Relaxed surfaces of Fe2Pt4Cr (C2/m)

Miller indices refer to the conventional cell with roughly a = 9.4 Å, b = 5.5 Å, c = 15.8 Å, beta = 100.4°. A slab's termination, or an adsorbate's site, needn't be the most stable one. Unless it was free, the lattice is the bulk crystal's, which may come from another functional.

A (001) slab (4 Cr, 8 Fe and 16 Pt atoms, net moment 15.5 μB), relaxed in RPBE:
28
Lattice="5.4869 0 0 2.6861 4.7844 0 0 0 27.7512" pbc="T T F"
Pt 4.185 0.84 7.216
Pt 1.471 0.861 7.15
Pt 2.781 3.238 7.216
Fe 5.576 3.264 7.261
Cr 2.853 1.67 9.392
Fe 6.915 4.048 9.351
Pt 5.585 1.671 9.488
Pt 4.191 4.052 9.488
Fe 4.27 2.5 11.637
Cr 0.196 0.115 11.671
Pt 2.937 0.116 11.651
Pt 1.539 2.504 11.651
Fe 1.602 0.938 13.876
Pt 4.345 0.938 13.876
Pt 2.945 3.33 13.876
Fe 5.688 3.33 13.876
Cr 3.008 1.761 16.08
Pt 5.754 1.76 16.1
Pt 4.351 4.156 16.1
Fe 7.107 4.16 16.115
Pt 3.106 0.205 18.263
Pt 1.699 2.608 18.263
Cr 0.351 0.205 18.359
Fe 4.462 2.612 18.401
Pt 4.506 1.036 20.535
Pt 3.109 3.422 20.535
Fe 5.8 3.396 20.491
Pt 1.733 1.014 20.601

A (001) slab with H added as an adsorbate (12 Cr, 24 Fe, 1 H and 48 Pt atoms, net moment 46.6 μB), relaxed in RPBE with the first 48 atoms held:
85
Lattice="8.173 4.7844 0 -0.1146 9.5688 0 0 0 27.7512" pbc="T T F"
Pt 1.471 0.861 5.9
Pt 4.157 5.646 5.9
Pt 6.843 10.43 5.9
Pt 2.781 3.238 5.966
Fe 0.089 3.264 6.011
Fe 5.576 3.264 6.011
Pt 1.384 5.624 5.966
Pt 6.871 5.624 5.966
Pt -0.02 8.022 5.966
Fe 2.776 8.049 6.011
Pt 5.467 8.022 5.966
Pt 4.07 10.409 5.966
Cr 2.853 1.67 8.142
Fe 1.428 4.048 8.101
Fe 6.915 4.048 8.101
Cr 0.052 6.454 8.142
Cr 5.539 6.454 8.142
Fe 4.114 8.832 8.101
Pt 0.098 1.671 8.238
Pt 4.191 4.052 8.238
Pt 2.784 6.455 8.238
Pt 1.39 8.836 8.238
Pt 6.877 8.836 8.238
Pt 5.47 11.239 8.238
Cr 0.196 0.115 10.421
Pt 1.539 2.504 10.401
Fe 4.27 2.5 10.387
Pt 0.136 4.9 10.401
Cr 2.882 4.899 10.421
Pt 5.623 4.9 10.401
Fe 1.469 7.284 10.387
Pt 4.225 7.288 10.401
Fe 6.956 7.284 10.387
Pt 2.822 9.685 10.401
Cr 5.568 9.683 10.421
Pt 6.911 12.073 10.401
Fe 1.602 0.938 12.626
Fe 0.201 3.33 12.626
Pt 2.945 3.33 12.626
Fe 5.688 3.33 12.626
Pt 1.545 5.722 12.626
Fe 4.288 5.722 12.626
Pt 7.031 5.722 12.626
Pt 0.144 8.114 12.626
Fe 2.888 8.114 12.626
Pt 5.631 8.114 12.626
Pt 4.231 10.507 12.626
Fe 6.974 10.507 12.626
Cr 3.007 1.76 14.843
Cr 0.207 6.542 14.83
Pt 2.951 6.543 14.849
Cr 5.691 6.546 14.83
Pt 7.036 8.939 14.849
Pt 0.268 1.759 14.852
Fe 1.615 4.158 14.854
Pt 4.348 4.154 14.852
Fe 7.098 4.155 14.856
Pt 1.551 8.941 14.852
Fe 4.301 8.942 14.854
Pt 5.636 11.327 14.852
Pt 1.68 2.587 17.04
Pt 0.308 4.98 17.007
Pt 5.789 4.99 17.013
Pt 4.378 7.4 17.007
Pt 2.964 9.768 17.04
Pt 7.07 12.174 17.013
Cr 0.336 0.197 17.093
Fe 4.452 2.606 17.143
Cr 3.032 4.982 17.105
Fe 1.657 7.392 17.146
Fe 7.142 7.395 17.146
Cr 5.714 9.774 17.105
Fe 0.313 3.404 19.246
Fe 5.801 3.396 19.232
Fe 3.007 8.175 19.246
Pt 3.119 3.432 19.278
Pt 1.706 5.82 19.279
Pt 4.418 5.808 19.338
Pt 7.194 5.818 19.272
Pt 0.308 8.209 19.272
Pt 5.796 8.207 19.279
Pt 4.405 10.609 19.278
Pt 7.113 10.578 19.338
Pt 1.756 1.028 19.461
H 1.538 0.9 21.018

A (001) slab with H added as an adsorbate (12 Cr, 24 Fe, 1 H and 48 Pt atoms, net moment 46.6 μB), relaxed in RPBE with the first 48 atoms held:
85
Lattice="8.173 4.7844 0 -0.1146 9.5688 0 0 0 27.7512" pbc="T T F"
Pt 1.471 0.861 5.9
Pt 4.157 5.646 5.9
Pt 6.843 10.43 5.9
Pt 2.781 3.238 5.966
Fe 0.089 3.264 6.011
Fe 5.576 3.264 6.011
Pt 1.384 5.624 5.966
Pt 6.871 5.624 5.966
Pt -0.02 8.022 5.966
Fe 2.776 8.049 6.011
Pt 5.467 8.022 5.966
Pt 4.07 10.409 5.966
Cr 2.853 1.67 8.142
Fe 1.428 4.048 8.101
Fe 6.915 4.048 8.101
Cr 0.052 6.454 8.142
Cr 5.539 6.454 8.142
Fe 4.114 8.832 8.101
Pt 0.098 1.671 8.238
Pt 4.191 4.052 8.238
Pt 2.784 6.455 8.238
Pt 1.39 8.836 8.238
Pt 6.877 8.836 8.238
Pt 5.47 11.239 8.238
Cr 0.196 0.115 10.421
Pt 1.539 2.504 10.401
Fe 4.27 2.5 10.387
Pt 0.136 4.9 10.401
Cr 2.882 4.899 10.421
Pt 5.623 4.9 10.401
Fe 1.469 7.284 10.387
Pt 4.225 7.288 10.401
Fe 6.956 7.284 10.387
Pt 2.822 9.685 10.401
Cr 5.568 9.683 10.421
Pt 6.911 12.073 10.401
Fe 1.602 0.938 12.626
Fe 0.201 3.33 12.626
Pt 2.945 3.33 12.626
Fe 5.688 3.33 12.626
Pt 1.545 5.722 12.626
Fe 4.288 5.722 12.626
Pt 7.031 5.722 12.626
Pt 0.144 8.114 12.626
Fe 2.888 8.114 12.626
Pt 5.631 8.114 12.626
Pt 4.231 10.507 12.626
Fe 6.974 10.507 12.626
Cr 0.208 6.545 14.829
Pt 2.956 6.541 14.848
Cr 5.696 6.543 14.833
Pt 7.038 8.94 14.847
Cr 2.895 11.327 14.835
Pt 5.639 11.329 14.849
Pt 0.268 1.758 14.854
Fe 1.62 4.158 14.861
Pt 4.354 4.156 14.85
Fe 7.107 4.16 14.867
Pt 1.555 8.94 14.85
Fe 4.305 8.945 14.861
Pt 1.696 2.602 17.019
Pt 0.304 4.985 17.008
Pt 5.805 4.996 17.025
Pt 4.384 7.394 17.007
Pt 2.975 9.77 17.03
Pt 7.069 12.175 17.013
Fe 4.458 2.609 17.142
Cr 3.04 4.983 17.104
Fe 1.66 7.391 17.149
Cr 0.233 9.769 17.113
Cr 5.719 9.77 17.104
Fe 7.145 7.391 17.153
Fe 0.304 3.416 19.224
Fe 3.003 8.164 19.242
Fe 5.685 12.951 19.24
Pt 3.119 3.42 19.277
Pt 1.706 5.804 19.279
Pt 4.418 5.796 19.338
Pt 7.172 5.796 19.344
Pt 0.313 8.176 19.284
Pt 5.782 8.204 19.28
Pt 4.389 10.601 19.277
Pt 7.1 10.571 19.345
Pt 1.64 10.566 19.413
H 0.376 1.269 20.471

A (001) slab with H added as an adsorbate (12 Cr, 24 Fe, 1 H and 48 Pt atoms, net moment 46.2 μB), relaxed in RPBE with the first 48 atoms held:
85
Lattice="8.173 4.7844 0 -0.1146 9.5688 0 0 0 27.7512" pbc="T T F"
Pt 1.471 0.861 5.9
Pt 4.157 5.646 5.9
Pt 6.843 10.43 5.9
Pt 2.781 3.238 5.966
Fe 0.089 3.264 6.011
Fe 5.576 3.264 6.011
Pt 1.384 5.624 5.966
Pt 6.871 5.624 5.966
Pt -0.02 8.022 5.966
Fe 2.776 8.049 6.011
Pt 5.467 8.022 5.966
Pt 4.07 10.409 5.966
Cr 2.853 1.67 8.142
Fe 1.428 4.048 8.101
Fe 6.915 4.048 8.101
Cr 0.052 6.454 8.142
Cr 5.539 6.454 8.142
Fe 4.114 8.832 8.101
Pt 0.098 1.671 8.238
Pt 4.191 4.052 8.238
Pt 2.784 6.455 8.238
Pt 1.39 8.836 8.238
Pt 6.877 8.836 8.238
Pt 5.47 11.239 8.238
Cr 0.196 0.115 10.421
Pt 1.539 2.504 10.401
Fe 4.27 2.5 10.387
Pt 0.136 4.9 10.401
Cr 2.882 4.899 10.421
Pt 5.623 4.9 10.401
Fe 1.469 7.284 10.387
Pt 4.225 7.288 10.401
Fe 6.956 7.284 10.387
Pt 2.822 9.685 10.401
Cr 5.568 9.683 10.421
Pt 6.911 12.073 10.401
Fe 1.602 0.938 12.626
Fe 0.201 3.33 12.626
Pt 2.945 3.33 12.626
Fe 5.688 3.33 12.626
Pt 1.545 5.722 12.626
Fe 4.288 5.722 12.626
Pt 7.031 5.722 12.626
Pt 0.144 8.114 12.626
Fe 2.888 8.114 12.626
Pt 5.631 8.114 12.626
Pt 4.231 10.507 12.626
Fe 6.974 10.507 12.626
Pt 0.269 1.763 14.85
Cr 3.01 1.761 14.837
Cr 0.208 6.545 14.831
Pt 2.953 6.546 14.847
Cr 5.693 6.546 14.829
Pt 1.552 8.944 14.85
Pt 5.637 11.328 14.849
Fe 1.618 4.159 14.867
Pt 4.349 4.154 14.85
Fe 7.105 4.16 14.861
Fe 4.302 8.947 14.865
Pt 7.034 8.941 14.851
Pt 1.705 2.608 17.024
Pt 0.303 4.985 17.016
Pt 5.793 4.989 17.006
Pt 4.382 7.396 17.009
Pt 2.975 9.774 17.03
Pt 7.069 12.176 17.009
Cr 0.342 0.208 17.094
Cr 3.034 4.989 17.101
Fe 1.66 7.393 17.145
Fe 7.149 7.394 17.148
Cr 5.719 9.776 17.109
Fe 4.453 2.613 17.159
Fe 0.296 3.403 19.242
Fe 3.006 8.173 19.24
Fe 5.686 12.961 19.234
Pt 1.706 5.833 19.284
Pt 4.419 5.797 19.332
Pt 7.185 5.809 19.279
Pt 0.314 8.209 19.27
Pt 5.798 8.199 19.279
Pt 4.407 10.595 19.284
Pt 7.112 10.584 19.346
Pt 3.124 3.444 19.353
Pt 1.617 10.551 19.435
H 1.921 2.473 20.334

A (001) slab with O added as an adsorbate (12 Cr, 24 Fe, 1 O and 48 Pt atoms, net moment 46.9 μB), relaxed in RPBE with the first 48 atoms held:
85
Lattice="8.173 4.7844 0 -0.1146 9.5688 0 0 0 27.7512" pbc="T T F"
Pt 1.471 0.861 5.9
Pt 4.157 5.646 5.9
Pt 6.843 10.43 5.9
Pt 2.781 3.238 5.966
Fe 0.089 3.264 6.011
Fe 5.576 3.264 6.011
Pt 1.384 5.624 5.966
Pt 6.871 5.624 5.966
Pt -0.02 8.022 5.966
Fe 2.776 8.049 6.011
Pt 5.467 8.022 5.966
Pt 4.07 10.409 5.966
Cr 2.853 1.67 8.142
Fe 1.428 4.048 8.101
Fe 6.915 4.048 8.101
Cr 0.052 6.454 8.142
Cr 5.539 6.454 8.142
Fe 4.114 8.832 8.101
Pt 0.098 1.671 8.238
Pt 4.191 4.052 8.238
Pt 2.784 6.455 8.238
Pt 1.39 8.836 8.238
Pt 6.877 8.836 8.238
Pt 5.47 11.239 8.238
Cr 0.196 0.115 10.421
Pt 1.539 2.504 10.401
Fe 4.27 2.5 10.387
Pt 0.136 4.9 10.401
Cr 2.882 4.899 10.421
Pt 5.623 4.9 10.401
Fe 1.469 7.284 10.387
Pt 4.225 7.288 10.401
Fe 6.956 7.284 10.387
Pt 2.822 9.685 10.401
Cr 5.568 9.683 10.421
Pt 6.911 12.073 10.401
Fe 1.602 0.938 12.626
Fe 0.201 3.33 12.626
Pt 2.945 3.33 12.626
Fe 5.688 3.33 12.626
Pt 1.545 5.722 12.626
Fe 4.288 5.722 12.626
Pt 7.031 5.722 12.626
Pt 0.144 8.114 12.626
Fe 2.888 8.114 12.626
Pt 5.631 8.114 12.626
Pt 4.231 10.507 12.626
Fe 6.974 10.507 12.626
Cr 3.01 1.766 14.837
Cr 0.209 6.549 14.834
Pt 2.963 6.55 14.844
Cr 5.701 6.545 14.848
Pt 1.553 8.941 14.846
Pt 7.043 8.94 14.844
Pt 5.642 11.329 14.847
Pt 0.28 1.762 14.853
Fe 1.623 4.159 14.865
Pt 4.357 4.157 14.851
Fe 7.106 4.162 14.874
Fe 4.314 8.937 14.861
Pt 1.726 2.624 17.039
Pt 0.303 4.989 17.01
Pt 5.786 4.976 17.035
Pt 4.373 7.365 17.046
Pt 3.003 9.769 16.997
Pt 7.055 12.177 17.021
Cr 3.023 4.996 17.087
Fe 1.66 7.4 17.142
Fe 7.15 7.389 17.125
Cr 0.235 9.769 17.094
Cr 5.728 9.768 17.091
Fe 4.344 12.174 17.135
Fe 0.34 3.406 19.228
Fe 3.01 8.179 19.245
Pt 3.066 3.396 19.303
Pt 1.685 5.849 19.274
Pt 7.23 5.856 19.264
Pt 0.3 8.218 19.28
Pt 5.836 8.225 19.264
Pt 1.639 10.548 19.327
Pt 4.398 10.57 19.257
Pt 7.11 10.594 19.348
Pt 4.426 5.895 19.41
Fe 5.766 12.935 19.422
O 4.603 4.127 20.571

A (001) slab with O added as an adsorbate (12 Cr, 24 Fe, 1 O and 48 Pt atoms, net moment 46.7 μB), relaxed in RPBE with the first 48 atoms held:
85
Lattice="8.173 4.7844 0 -0.1146 9.5688 0 0 0 27.7512" pbc="T T F"
Pt 1.471 0.861 5.9
Pt 4.157 5.646 5.9
Pt 6.843 10.43 5.9
Pt 2.781 3.238 5.966
Fe 0.089 3.264 6.011
Fe 5.576 3.264 6.011
Pt 1.384 5.624 5.966
Pt 6.871 5.624 5.966
Pt -0.02 8.022 5.966
Fe 2.776 8.049 6.011
Pt 5.467 8.022 5.966
Pt 4.07 10.409 5.966
Cr 2.853 1.67 8.142
Fe 1.428 4.048 8.101
Fe 6.915 4.048 8.101
Cr 0.052 6.454 8.142
Cr 5.539 6.454 8.142
Fe 4.114 8.832 8.101
Pt 0.098 1.671 8.238
Pt 4.191 4.052 8.238
Pt 2.784 6.455 8.238
Pt 1.39 8.836 8.238
Pt 6.877 8.836 8.238
Pt 5.47 11.239 8.238
Cr 0.196 0.115 10.421
Pt 1.539 2.504 10.401
Fe 4.27 2.5 10.387
Pt 0.136 4.9 10.401
Cr 2.882 4.899 10.421
Pt 5.623 4.9 10.401
Fe 1.469 7.284 10.387
Pt 4.225 7.288 10.401
Fe 6.956 7.284 10.387
Pt 2.822 9.685 10.401
Cr 5.568 9.683 10.421
Pt 6.911 12.073 10.401
Fe 1.602 0.938 12.626
Fe 0.201 3.33 12.626
Pt 2.945 3.33 12.626
Fe 5.688 3.33 12.626
Pt 1.545 5.722 12.626
Fe 4.288 5.722 12.626
Pt 7.031 5.722 12.626
Pt 0.144 8.114 12.626
Fe 2.888 8.114 12.626
Pt 5.631 8.114 12.626
Pt 4.231 10.507 12.626
Fe 6.974 10.507 12.626
Pt 0.267 1.761 14.847
Cr 3.01 1.763 14.849
Pt 4.351 4.157 14.846
Cr 0.212 6.541 14.838
Pt 2.951 6.544 14.848
Cr 5.696 6.55 14.829
Pt 1.553 8.944 14.848
Pt 7.04 8.941 14.846
Pt 5.639 11.329 14.847
Fe 1.619 4.158 14.872
Fe 4.301 8.955 14.869
Fe 6.993 13.724 14.856
Pt 1.695 2.61 17.025
Pt 0.309 4.97 17.028
Pt 5.799 4.993 16.993
Pt 4.387 7.401 16.999
Pt 2.972 9.772 17.041
Pt 7.072 12.173 17.002
Cr 0.354 0.212 17.099
Cr 3.047 4.97 17.114
Fe 1.658 7.39 17.13
Fe 7.139 7.388 17.119
Cr 5.727 9.775 17.093
Fe 4.449 2.633 17.174
Fe 5.794 3.412 19.21
Fe 3.014 8.198 19.237
Pt 3.173 3.452 19.346
Pt 4.441 5.836 19.323
Pt 7.198 5.814 19.251
Pt 1.732 5.862 19.263
Pt 0.312 8.208 19.254
Pt 5.832 8.208 19.266
Pt 4.441 10.588 19.274
Pt 7.131 10.601 19.349
Pt 1.659 10.523 19.435
Fe 0.293 3.471 19.463
O 1.568 2.713 20.595

A (001) slab with O added as an adsorbate (12 Cr, 24 Fe, 1 O and 48 Pt atoms, net moment 46.7 μB), relaxed in RPBE with the first 48 atoms held:
85
Lattice="8.173 4.7844 0 -0.1146 9.5688 0 0 0 27.7512" pbc="T T F"
Pt 1.471 0.861 5.9
Pt 4.157 5.646 5.9
Pt 6.843 10.43 5.9
Pt 2.781 3.238 5.966
Fe 0.089 3.264 6.011
Fe 5.576 3.264 6.011
Pt 1.384 5.624 5.966
Pt 6.871 5.624 5.966
Pt -0.02 8.022 5.966
Fe 2.776 8.049 6.011
Pt 5.467 8.022 5.966
Pt 4.07 10.409 5.966
Cr 2.853 1.67 8.142
Fe 1.428 4.048 8.101
Fe 6.915 4.048 8.101
Cr 0.052 6.454 8.142
Cr 5.539 6.454 8.142
Fe 4.114 8.832 8.101
Pt 0.098 1.671 8.238
Pt 4.191 4.052 8.238
Pt 2.784 6.455 8.238
Pt 1.39 8.836 8.238
Pt 6.877 8.836 8.238
Pt 5.47 11.239 8.238
Cr 0.196 0.115 10.421
Pt 1.539 2.504 10.401
Fe 4.27 2.5 10.387
Pt 0.136 4.9 10.401
Cr 2.882 4.899 10.421
Pt 5.623 4.9 10.401
Fe 1.469 7.284 10.387
Pt 4.225 7.288 10.401
Fe 6.956 7.284 10.387
Pt 2.822 9.685 10.401
Cr 5.568 9.683 10.421
Pt 6.911 12.073 10.401
Fe 1.602 0.938 12.626
Fe 0.201 3.33 12.626
Pt 2.945 3.33 12.626
Fe 5.688 3.33 12.626
Pt 1.545 5.722 12.626
Fe 4.288 5.722 12.626
Pt 7.031 5.722 12.626
Pt 0.144 8.114 12.626
Fe 2.888 8.114 12.626
Pt 5.631 8.114 12.626
Pt 4.231 10.507 12.626
Fe 6.974 10.507 12.626
Pt 0.266 1.763 14.841
Pt 4.354 4.153 14.841
Cr 0.206 6.545 14.84
Pt 2.954 6.544 14.849
Cr 5.69 6.552 14.834
Pt 1.551 8.941 14.849
Cr 2.897 11.323 14.834
Fe 1.621 4.16 14.864
Fe 7.107 4.162 14.864
Fe 4.308 8.946 14.873
Pt 7.044 8.946 14.857
Pt 5.647 11.331 14.857
Pt 1.7 2.603 16.997
Pt 0.328 4.986 17.031
Pt 5.788 4.993 16.997
Pt 4.364 7.387 17.028
Pt 2.977 9.758 17.028
Pt 7.08 12.198 17.031
Cr 0.346 0.203 17.109
Cr 3.033 4.987 17.109
Fe 1.649 7.389 17.116
Fe 7.142 7.4 17.138
Cr 5.715 9.769 17.096
Fe 4.347 12.174 17.138
Fe 0.31 3.404 19.23
Fe 5.692 12.957 19.23
Pt 1.705 1.053 19.331
Pt 3.117 3.407 19.267
Pt 1.672 5.779 19.313
Pt 4.439 5.756 19.331
Pt 7.183 5.834 19.267
Pt 0.256 8.198 19.313
Pt 5.781 8.191 19.282
Pt 4.371 10.6 19.282
Pt 7.061 10.557 19.339
Fe 3.063 8.217 19.396
O 1.83 7.495 20.601

A (001) slab (12 Cr, 24 Fe and 48 Pt atoms, net moment 46.6 μB), relaxed in RPBE with the first 48 atoms held:
84
Lattice="8.173 4.7844 0 -0.1146 9.5688 0 0 0 27.7512" pbc="T T F"
Pt 1.471 0.861 5.9
Pt 4.157 5.646 5.9
Pt 6.843 10.43 5.9
Pt 2.781 3.238 5.966
Fe 0.089 3.264 6.011
Fe 5.576 3.264 6.011
Pt 1.384 5.624 5.966
Pt 6.871 5.624 5.966
Pt -0.02 8.022 5.966
Fe 2.776 8.049 6.011
Pt 5.467 8.022 5.966
Pt 4.07 10.409 5.966
Cr 2.853 1.67 8.142
Fe 1.428 4.048 8.101
Fe 6.915 4.048 8.101
Cr 0.052 6.454 8.142
Cr 5.539 6.454 8.142
Fe 4.114 8.832 8.101
Pt 0.098 1.671 8.238
Pt 4.191 4.052 8.238
Pt 2.784 6.455 8.238
Pt 1.39 8.836 8.238
Pt 6.877 8.836 8.238
Pt 5.47 11.239 8.238
Cr 0.196 0.115 10.421
Pt 1.539 2.504 10.401
Fe 4.27 2.5 10.387
Pt 0.136 4.9 10.401
Cr 2.882 4.899 10.421
Pt 5.623 4.9 10.401
Fe 1.469 7.284 10.387
Pt 4.225 7.288 10.401
Fe 6.956 7.284 10.387
Pt 2.822 9.685 10.401
Cr 5.568 9.683 10.421
Pt 6.911 12.073 10.401
Fe 1.602 0.938 12.626
Fe 0.201 3.33 12.626
Pt 2.945 3.33 12.626
Fe 5.688 3.33 12.626
Pt 1.545 5.722 12.626
Fe 4.288 5.722 12.626
Pt 7.031 5.722 12.626
Pt 0.144 8.114 12.626
Fe 2.888 8.114 12.626
Pt 5.631 8.114 12.626
Pt 4.231 10.507 12.626
Fe 6.974 10.507 12.626
Cr 3.008 1.76 14.831
Cr 0.207 6.545 14.832
Pt 2.954 6.544 14.85
Cr 5.694 6.544 14.832
Pt 0.267 1.759 14.851
Fe 1.618 4.159 14.864
Pt 4.352 4.156 14.851
Fe 7.105 4.158 14.865
Pt 1.55 8.939 14.851
Fe 4.305 8.943 14.865
Pt 7.038 8.94 14.85
Pt 5.639 11.328 14.851
Pt 1.698 2.606 17.015
Pt 0.303 4.987 17.016
Pt 5.79 4.986 17.016
Pt 4.382 7.389 17.015
Pt 2.989 9.772 17.015
Pt 7.069 12.175 17.017
Cr 0.348 0.204 17.111
Cr 3.034 4.987 17.11
Cr 5.721 9.77 17.11
Fe 4.458 2.611 17.153
Fe 1.659 7.394 17.152
Fe 7.145 7.395 17.153
Fe 0.312 3.395 19.242
Fe 2.999 8.179 19.242
Fe 5.687 12.962 19.247
Pt 3.11 3.42 19.287
Pt 1.704 5.819 19.286
Pt 7.191 5.818 19.285
Pt 0.308 8.205 19.286
Pt 5.794 8.204 19.286
Pt 4.39 10.604 19.285
Pt 1.732 1.014 19.35
Pt 4.418 5.797 19.352
Pt 7.103 10.583 19.35
